Relaxed structures: Pm-3m NbIr3(100) on I41/amd YSi2(001)

5 cells of NbIr3(100) on 5 of YSi2(001), with [01-2] along [2-10]; the film is strained by +1.7% and +1.7% in the plane and −1.1% along its normal. The learned potential PET-MAD placed the film on the substrate, for up to three pairs of terminations. DFT then relaxed up to 6 Å on each side of the interface, with the rest of the substrate held and the rest of the film rigid, and the same atoms of each slab alone.

The interface (45 Ir, 15 Nb, 40 Si and 20 Y atoms), relaxed in r2SCAN+rVV10:
120
Lattice="3.9527 7.9054 0 -7.9054 3.9527 0 0 0 38.4" pbc="T T F"
Si -5.926 3.947 7.147
Si -1.973 3.947 7.147
Si -5.926 7.899 7.147
Si -1.973 7.9 7.147
Si 1.979 7.9 7.147
Y -3.948 1.973 8.243
Y 0.004 1.974 8.243
Y -3.948 5.926 8.243
Y 0.004 5.926 8.243
Y -3.948 9.879 8.243
Si -5.926 3.949 9.435
Si -1.973 3.949 9.435
Si -5.926 7.902 9.435
Si -1.973 7.902 9.435
Si 1.98 7.902 9.435
Si -1.973 1.973 10.684
Si -5.926 5.926 10.684
Si -1.973 5.926 10.684
Si 1.98 5.926 10.684
Si -1.973 9.879 10.684
Y -3.953 3.951 11.876
Y 0 3.952 11.876
Y -3.953 7.904 11.876
Y 0 7.904 11.876
Y 3.953 7.904 11.876
Si -1.976 1.976 12.993
Si -5.929 5.929 12.993
Si -1.976 5.929 12.993
Si 1.976 5.929 12.993
Si -1.976 9.882 12.993
Si -3.953 1.976 14.245
Si 0 1.976 14.245
Si -3.953 5.929 14.245
Si 0 5.929 14.245
Si -3.953 9.882 14.245
Y -5.902 3.945 15.39
Y -1.956 3.957 15.365
Y 1.977 3.952 15.396
Y -1.996 7.9 15.365
Y 1.95 7.912 15.39
Si 0.027 2.012 16.562
Si -3.852 5.878 16.594
Si -0.097 5.976 16.595
Si -3.979 9.842 16.562
Si 0.002 9.878 16.605
Si 3.952 7.904 17.829
Si -0.019 3.998 17.904
Si -3.931 7.854 17.903
Si -3.945 3.937 17.965
Si -0.005 7.915 17.97
Y -1.949 2.099 18.704
Y -5.841 5.913 18.672
Y 1.892 5.937 18.672
Y -2.003 9.755 18.697
Y -1.974 5.926 19.34
Si -3.949 11.85 20.293
Si 0.246 2.999 20.417
Si -4.889 3.709 20.407
Si 0.947 8.134 20.409
Si -4.191 8.841 20.414
Ir -1.219 1.553 21.67
Ir -6.336 5.166 21.671
Ir 2.392 6.674 21.671
Ir -5.925 7.897 21.709
Ir 0.004 9.874 21.714
Ir -2.725 10.287 21.668
Ir -0.858 4.39 21.832
Ir -3.499 4.803 21.834
Ir -0.445 7.038 21.834
Ir -3.087 7.45 21.832
Ir 0.395 2.746 23.649
Nb -2.394 3.164 23.596
Nb 0.784 5.5 23.594
Nb -4.728 6.341 23.594
Nb -1.551 8.677 23.596
Ir -4.339 9.095 23.649
Nb -3.948 11.849 23.6
Ir -5.146 3.554 23.654
Ir 1.202 8.287 23.655
Ir -1.972 5.921 23.765
Ir -1.174 1.567 25.587
Ir -0.777 4.331 25.607
Ir -3.563 4.725 25.606
Ir -6.326 5.122 25.587
Ir 2.382 6.718 25.588
Ir -0.381 7.115 25.606
Ir -3.167 7.509 25.607
Ir -5.925 7.897 25.595
Ir 0.004 9.873 25.596
Ir -2.77 10.274 25.587
Nb -2.368 3.155 27.448
Nb 0.794 5.526 27.448
Nb -4.739 6.317 27.448
Nb -1.577 8.688 27.448
Nb -3.949 11.851 27.448
Ir 0.4 2.757 27.507
Ir -5.134 3.548 27.507
Ir -1.971 5.919 27.507
Ir 1.191 8.291 27.507
Ir -4.343 9.081 27.507
Ir -1.179 1.571 29.458
Ir -0.786 4.338 29.456
Ir -3.551 4.733 29.458
Ir -6.32 5.129 29.456
Ir 2.376 6.71 29.456
Ir -0.389 7.105 29.458
Ir -3.158 7.5 29.456
Ir -5.922 7.896 29.458
Ir 0.004 9.872 29.456
Ir -2.76 10.267 29.458
Ir 0.406 2.758 31.285
Nb -2.366 3.154 31.28
Ir -5.128 3.549 31.285
Nb 0.796 5.526 31.28
Ir -1.966 5.92 31.285
Nb -4.738 6.317 31.28
Ir 1.196 8.292 31.285
Nb -1.576 8.688 31.28
Ir -4.337 9.082 31.285
Nb -3.947 11.85 31.28

The strained slab of Pm-3m NbIr3(100) alone (45 Ir and 15 Nb atoms), relaxed in r2SCAN+rVV10:
60
Lattice="3.9527 7.9054 0 -7.9054 3.9527 0 0 0 23.04" pbc="T T F"
Ir -1.18 1.572 6.807
Ir -0.785 4.339 6.807
Ir -3.552 4.734 6.807
Ir -6.319 5.129 6.808
Ir 2.377 6.71 6.808
Ir -0.39 7.106 6.807
Ir -3.156 7.501 6.808
Ir -5.923 7.896 6.807
Ir 0.006 9.873 6.807
Ir -2.761 10.268 6.807
Nb -2.366 3.153 8.504
Nb 0.796 5.525 8.504
Nb -4.738 6.315 8.504
Nb -1.575 8.687 8.504
Nb -3.947 11.849 8.504
Ir 0.401 2.758 8.622
Ir -5.133 3.548 8.622
Ir -1.971 5.92 8.622
Ir 1.191 8.291 8.622
Ir -4.343 9.082 8.622
Ir -1.18 1.572 10.553
Ir -0.785 4.338 10.553
Ir -3.552 4.734 10.553
Ir -6.319 5.129 10.553
Ir 2.377 6.71 10.553
Ir -0.39 7.105 10.553
Ir -3.157 7.501 10.553
Ir -5.924 7.896 10.553
Ir 0.006 9.872 10.553
Ir -2.761 10.268 10.553
Nb -2.367 3.154 12.399
Nb 0.795 5.526 12.399
Nb -4.738 6.316 12.399
Nb -1.576 8.688 12.399
Nb -3.948 11.85 12.399
Ir 0.401 2.756 12.458
Ir -5.133 3.547 12.458
Ir -1.97 5.919 12.458
Ir 1.192 8.29 12.458
Ir -4.342 9.081 12.458
Ir -1.178 1.571 14.409
Ir -0.785 4.338 14.407
Ir -3.55 4.733 14.409
Ir -6.319 5.128 14.407
Ir 2.377 6.709 14.407
Ir -0.388 7.104 14.409
Ir -3.157 7.5 14.407
Ir -5.921 7.895 14.409
Ir 0.005 9.871 14.407
Ir -2.759 10.267 14.409
Ir 0.407 2.758 16.236
Nb -2.365 3.154 16.231
Ir -5.127 3.548 16.236
Nb 0.797 5.525 16.231
Ir -1.965 5.92 16.236
Nb -4.737 6.316 16.231
Ir 1.198 8.291 16.236
Nb -1.575 8.688 16.231
Ir -4.336 9.082 16.236
Nb -3.946 11.85 16.231

The interface (45 Ir, 15 Nb, 40 Si and 20 Y atoms), relaxed in r2SCAN+rVV10:
120
Lattice="3.9527 7.9054 0 -7.9054 3.9527 0 0 0 38.4" pbc="T T F"
Si -5.926 3.947 7.082
Si -1.973 3.947 7.082
Si -5.926 7.899 7.082
Si -1.973 7.9 7.082
Si 1.979 7.9 7.082
Y -3.948 1.973 8.178
Y 0.004 1.974 8.178
Y -3.948 5.926 8.178
Y 0.004 5.926 8.178
Y -3.948 9.879 8.178
Si -5.926 3.949 9.37
Si -1.973 3.949 9.37
Si -5.926 7.902 9.37
Si -1.973 7.902 9.37
Si 1.98 7.902 9.37
Si -1.973 1.973 10.619
Si -5.926 5.926 10.619
Si -1.973 5.926 10.619
Si 1.98 5.926 10.619
Si -1.973 9.879 10.619
Y -3.953 3.951 11.81
Y 0 3.952 11.81
Y -3.953 7.904 11.81
Y 0 7.904 11.81
Y 3.953 7.904 11.81
Si -1.976 1.976 12.927
Si -5.929 5.929 12.927
Si -1.976 5.929 12.927
Si 1.976 5.929 12.927
Si -1.976 9.882 12.927
Si -3.953 1.976 14.179
Si 0 1.976 14.179
Si -3.953 5.929 14.179
Si 0 5.929 14.179
Si -3.953 9.882 14.179
Y -1.983 3.946 15.281
Y -5.918 3.966 15.321
Y -5.927 7.905 15.294
Y -1.972 7.911 15.283
Y 1.966 7.894 15.321
Si -0.032 2.048 16.538
Si -0.087 5.776 16.52
Si -3.864 6.07 16.515
Si -3.922 9.819 16.532
Si -0.001 9.878 16.526
Si 0 0.001 17.742
Si -3.854 4.01 17.675
Si -0.097 7.84 17.675
Si -0.048 3.895 18.107
Si -3.906 7.957 18.07
Y -5.835 5.9 18.549
Y 1.889 5.954 18.551
Y -2.051 1.98 18.825
Y -1.906 9.872 18.82
Y -1.98 5.928 19.007
Si -4.259 3.94 19.988
Si 0.303 7.905 19.988
Si -3.957 11.843 20.22
Si 0.304 2.928 20.366
Si -4.249 8.886 20.355
Ir -1.113 1.562 21.811
Ir -5.926 7.889 21.792
Nb 0.002 9.869 21.806
Ir -2.839 10.265 21.808
Ir -3.495 4.761 21.935
Nb -6.21 5.091 21.89
Nb 2.264 6.731 21.894
Ir -0.451 7.066 21.932
Nb -0.867 4.418 21.996
Nb -3.081 7.411 22
Ir 0.426 2.729 23.727
Ir -2.374 3.107 23.727
Ir -5.14 3.517 23.744
Ir 0.805 5.509 23.744
Ir -4.754 6.317 23.744
Ir 1.192 8.31 23.742
Ir -1.572 8.721 23.726
Ir -4.373 9.098 23.728
Ir -3.95 11.842 23.729
Ir -1.973 5.913 23.864
Ir -1.185 1.566 25.681
Ir -3.565 4.716 25.703
Nb -6.328 5.118 25.733
Nb 2.38 6.709 25.733
Ir -0.382 7.111 25.703
Nb -3.166 7.506 25.75
Ir -5.927 7.889 25.686
Ir -2.762 10.261 25.681
Nb -0.781 4.32 25.75
Nb 0.003 9.866 25.752
Ir 0.399 2.751 27.593
Ir -2.37 3.147 27.594
Ir -5.135 3.542 27.593
Ir 0.792 5.518 27.594
Ir -1.973 5.913 27.593
Ir -4.742 6.309 27.594
Ir 1.189 8.285 27.593
Ir -1.579 8.68 27.594
Ir -4.345 9.075 27.593
Ir -3.951 11.843 27.594
Ir -1.183 1.562 29.557
Nb -0.785 4.334 29.625
Ir -3.555 4.724 29.557
Nb -6.319 5.124 29.625
Nb 2.377 6.705 29.625
Ir -0.393 7.096 29.557
Nb -3.157 7.496 29.625
Ir -5.926 7.887 29.557
Nb 0.005 9.867 29.625
Ir -2.764 10.258 29.557
Ir 0.399 2.748 31.346
Ir -2.365 3.145 31.346
Ir -5.135 3.538 31.346
Ir 0.797 5.516 31.346
Ir -1.973 5.91 31.346
Ir -4.737 6.307 31.346
Ir 1.19 8.281 31.346
Ir -1.574 8.679 31.346
Ir -4.344 9.072 31.346
Ir -3.946 11.841 31.346

The strained slab of Pm-3m NbIr3(100) alone (45 Ir and 15 Nb atoms), relaxed in r2SCAN+rVV10:
60
Lattice="3.9527 7.9054 0 -7.9054 3.9527 0 0 0 23.04" pbc="T T F"
Ir -1.182 1.566 6.835
Nb -0.788 4.334 6.792
Ir -3.553 4.728 6.835
Nb -6.322 5.125 6.792
Nb 2.374 6.706 6.792
Ir -0.391 7.1 6.835
Nb -3.16 7.496 6.792
Ir -5.925 7.89 6.835
Nb 0.002 9.868 6.792
Ir -2.763 10.262 6.835
Ir 0.399 2.752 8.644
Ir -2.368 3.147 8.644
Ir -5.135 3.543 8.644
Ir 0.794 5.519 8.644
Ir -1.973 5.915 8.644
Ir -4.74 6.309 8.644
Ir 1.189 8.286 8.644
Ir -1.578 8.681 8.644
Ir -4.345 9.077 8.644
Ir -3.949 11.843 8.644
Ir -1.183 1.567 10.592
Nb -0.787 4.333 10.625
Ir -3.554 4.729 10.592
Nb -6.321 5.124 10.625
Nb 2.375 6.705 10.625
Ir -0.392 7.1 10.592
Nb -3.159 7.496 10.625
Ir -5.926 7.891 10.592
Nb 0.003 9.867 10.625
Ir -2.764 10.262 10.592
Ir 0.399 2.752 12.484
Ir -2.37 3.148 12.485
Ir -5.135 3.543 12.484
Ir 0.793 5.519 12.485
Ir -1.973 5.915 12.484
Ir -4.741 6.31 12.485
Ir 1.19 8.286 12.484
Ir -1.579 8.682 12.485
Ir -4.344 9.077 12.484
Ir -3.951 11.844 12.485
Ir -1.183 1.564 14.448
Ir -3.554 4.726 14.448
Ir -0.392 7.097 14.448
Ir -5.926 7.888 14.448
Ir -2.764 10.26 14.448
Nb -0.785 4.335 14.516
Nb -6.318 5.126 14.516
Nb 2.378 6.707 14.516
Nb -3.156 7.497 14.516
Nb 0.006 9.869 14.516
Ir 0.4 2.749 16.237
Ir -2.365 3.146 16.237
Ir -5.134 3.539 16.237
Ir 0.798 5.518 16.237
Ir -1.972 5.911 16.237
Ir -4.736 6.308 16.237
Ir 1.19 8.283 16.237
Ir -1.574 8.68 16.237
Ir -4.344 9.073 16.237
Ir -3.946 11.842 16.237
